Relaxed structures from a DFT study of a free-standing 1.28 nm diameter [001] nanowire of MoSi2 (I4/mmm); 75 atoms per repeat

They can include metastable forms, forms that only their symmetry keeps from distorting, and reference structures, such as a clean host or a free molecule. Many lattices were held, and may come from another functional.

A wire (25 Mo and 50 Si atoms), relaxed in PBEsol:
75
Lattice="7.8199 0 0 0 23.8 0 0 -11.9 20.6114" pbc="T F F"
Si 2.592 5.95 4.006
Si 5.228 5.95 4.006
Mo 0 5.95 4.092
Si 1.263 4.395 5.566
Mo 3.91 4.426 5.61
Si 6.556 4.395 5.566
Si 1.263 7.505 5.566
Mo 3.91 7.474 5.61
Si 6.557 7.505 5.566
Si 2.616 5.95 7.123
Si 5.204 5.95 7.123
Mo 0 2.831 7.187
Si 2.637 2.803 7.158
Si 5.183 2.803 7.158
Mo 0 5.95 7.198
Mo 0 9.069 7.187
Si 2.637 9.097 7.158
Si 5.183 9.097 7.158
Si 1.3 4.355 8.711
Mo 3.91 4.382 8.738
Si 6.52 4.355 8.711
Si 1.3 7.545 8.711
Mo 3.91 7.518 8.738
Si 6.52 7.545 8.711
Si 1.263 1.21 8.751
Si 6.557 1.21 8.751
Mo 3.91 1.255 8.782
Mo 3.91 10.645 8.782
Si 1.263 10.69 8.751
Si 6.557 10.69 8.751
Mo 0 -0.264 10.306
Si 2.592 -0.349 10.306
Si 5.228 -0.349 10.306
Mo 0 2.842 10.306
Si 2.616 2.767 10.306
Si 5.204 2.767 10.306
Si 2.586 5.95 10.306
Si 5.234 5.95 10.306
Mo 0 5.95 10.306
Mo 0 9.058 10.306
Si 2.616 9.133 10.306
Si 5.204 9.133 10.306
Mo 0 12.164 10.306
Si 2.592 12.249 10.306
Si 5.228 12.249 10.306
Mo 3.91 1.255 11.829
Mo 3.91 10.645 11.829
Si 1.263 1.21 11.861
Si 6.557 1.21 11.861
Si 1.3 4.355 11.901
Mo 3.91 4.382 11.874
Si 6.52 4.355 11.901
Si 1.3 7.545 11.901
Mo 3.91 7.518 11.874
Si 6.52 7.545 11.901
Si 1.263 10.69 11.861
Si 6.557 10.69 11.861
Mo 0 2.831 13.425
Mo 0 5.95 13.414
Mo 0 9.069 13.425
Si 2.637 2.803 13.453
Si 5.183 2.803 13.453
Si 2.616 5.95 13.489
Si 5.204 5.95 13.489
Si 2.637 9.097 13.453
Si 5.183 9.097 13.453
Si 1.263 4.395 15.046
Mo 3.91 4.426 15.001
Si 6.556 4.395 15.046
Si 1.263 7.505 15.046
Mo 3.91 7.474 15.001
Si 6.556 7.505 15.046
Mo 0 5.95 16.519
Si 2.592 5.95 16.605
Si 5.228 5.95 16.605

A wire (25 Mo and 50 Si atoms), relaxed in r2SCAN:
75
Lattice="7.8199 0 0 0 23.8 0 0 -11.9 20.6114" pbc="T F F"
Si 2.598 5.95 3.987
Si 5.222 5.95 3.987
Mo 0 5.95 4.075
Si 1.269 4.399 5.555
Mo 3.91 4.42 5.599
Si 6.551 4.399 5.555
Si 1.269 7.501 5.555
Mo 3.91 7.48 5.599
Si 6.551 7.501 5.555
Si 2.619 5.95 7.113
Si 5.201 5.95 7.113
Mo 0 2.82 7.176
Si 2.63 2.797 7.153
Si 5.19 2.797 7.153
Mo 0 5.95 7.186
Mo 0 9.08 7.176
Si 2.63 9.103 7.153
Si 5.19 9.103 7.153
Si 1.298 4.35 8.705
Si 6.522 4.35 8.705
Mo 3.91 4.377 8.732
Mo 3.91 7.523 8.732
Si 1.298 7.55 8.705
Si 6.522 7.55 8.705
Si 1.269 1.2 8.755
Mo 3.91 1.244 8.776
Si 6.551 1.2 8.755
Si 1.269 10.7 8.755
Mo 3.91 10.656 8.776
Si 6.551 10.7 8.755
Si 2.598 -0.368 10.306
Si 5.222 -0.368 10.306
Mo 0 -0.281 10.306
Mo 0 2.831 10.306
Si 2.619 2.758 10.306
Si 5.201 2.758 10.306
Mo 0 5.95 10.306
Si 2.587 5.95 10.306
Si 5.233 5.95 10.306
Mo 0 9.069 10.306
Si 2.619 9.142 10.306
Si 5.201 9.142 10.306
Mo 0 12.181 10.306
Si 2.598 12.268 10.306
Si 5.222 12.268 10.306
Mo 3.91 1.244 11.836
Mo 3.91 10.656 11.836
Si 1.269 1.2 11.857
Si 6.551 1.2 11.857
Si 1.298 4.35 11.906
Si 6.522 4.35 11.906
Mo 3.91 4.377 11.879
Mo 3.91 7.523 11.879
Si 1.298 7.55 11.906
Si 6.522 7.55 11.906
Si 1.269 10.7 11.857
Si 6.551 10.7 11.857
Mo 0 2.82 13.436
Mo 0 5.95 13.425
Mo 0 9.08 13.436
Si 2.63 2.797 13.458
Si 5.19 2.797 13.458
Si 2.619 5.95 13.498
Si 5.201 5.95 13.498
Si 2.63 9.103 13.458
Si 5.19 9.103 13.458
Mo 3.91 4.42 15.012
Mo 3.91 7.48 15.012
Si 1.269 4.399 15.056
Si 6.551 4.399 15.056
Si 1.269 7.501 15.056
Si 6.551 7.501 15.056
Mo 0 5.95 16.537
Si 2.598 5.95 16.624
Si 5.222 5.95 16.624

A wire (25 Mo and 50 Si atoms, net moment 0.6 μB), relaxed in r2SCAN:
75
Lattice="7.8199 0 0 0 23.8 0 0 -11.9 20.6114" pbc="T F F"
Si 2.598 5.95 3.987
Si 5.222 5.95 3.987
Mo 0 5.95 4.075
Si 1.269 4.399 5.555
Mo 3.91 4.42 5.599
Si 6.551 4.399 5.555
Si 1.269 7.501 5.555
Mo 3.91 7.48 5.599
Si 6.551 7.501 5.555
Si 2.619 5.95 7.113
Si 5.201 5.95 7.113
Mo 0 2.82 7.176
Si 2.63 2.797 7.153
Si 5.19 2.797 7.153
Mo 0 5.95 7.186
Mo 0 9.08 7.176
Si 2.63 9.103 7.153
Si 5.19 9.103 7.153
Si 1.298 4.35 8.705
Si 6.522 4.35 8.705
Mo 3.91 4.377 8.732
Mo 3.91 7.523 8.732
Si 1.298 7.55 8.705
Si 6.522 7.55 8.705
Si 1.269 1.2 8.755
Mo 3.91 1.244 8.776
Si 6.551 1.2 8.755
Si 1.269 10.7 8.755
Mo 3.91 10.656 8.776
Si 6.551 10.7 8.755
Si 2.598 -0.368 10.306
Si 5.222 -0.368 10.306
Mo 0 -0.281 10.306
Mo 0 2.831 10.306
Si 2.619 2.758 10.306
Si 5.201 2.758 10.306
Mo 0 5.95 10.306
Si 2.587 5.95 10.306
Si 5.233 5.95 10.306
Mo 0 9.069 10.306
Si 2.619 9.142 10.306
Si 5.201 9.142 10.306
Mo 0 12.181 10.306
Si 2.598 12.268 10.306
Si 5.222 12.268 10.306
Mo 3.91 1.244 11.836
Mo 3.91 10.656 11.836
Si 1.269 1.2 11.857
Si 6.551 1.2 11.857
Si 1.298 4.35 11.906
Si 6.522 4.35 11.906
Mo 3.91 4.377 11.879
Mo 3.91 7.523 11.879
Si 1.298 7.55 11.906
Si 6.522 7.55 11.906
Si 1.269 10.7 11.857
Si 6.551 10.7 11.857
Mo 0 2.82 13.436
Mo 0 5.95 13.425
Mo 0 9.08 13.436
Si 2.63 2.797 13.458
Si 5.19 2.797 13.458
Si 2.619 5.95 13.498
Si 5.201 5.95 13.498
Si 2.63 9.103 13.458
Si 5.19 9.103 13.458
Mo 3.91 4.42 15.012
Mo 3.91 7.48 15.012
Si 1.269 4.399 15.056
Si 6.551 4.399 15.056
Si 1.269 7.501 15.056
Si 6.551 7.501 15.056
Mo 0 5.95 16.537
Si 2.598 5.95 16.624
Si 5.222 5.95 16.624
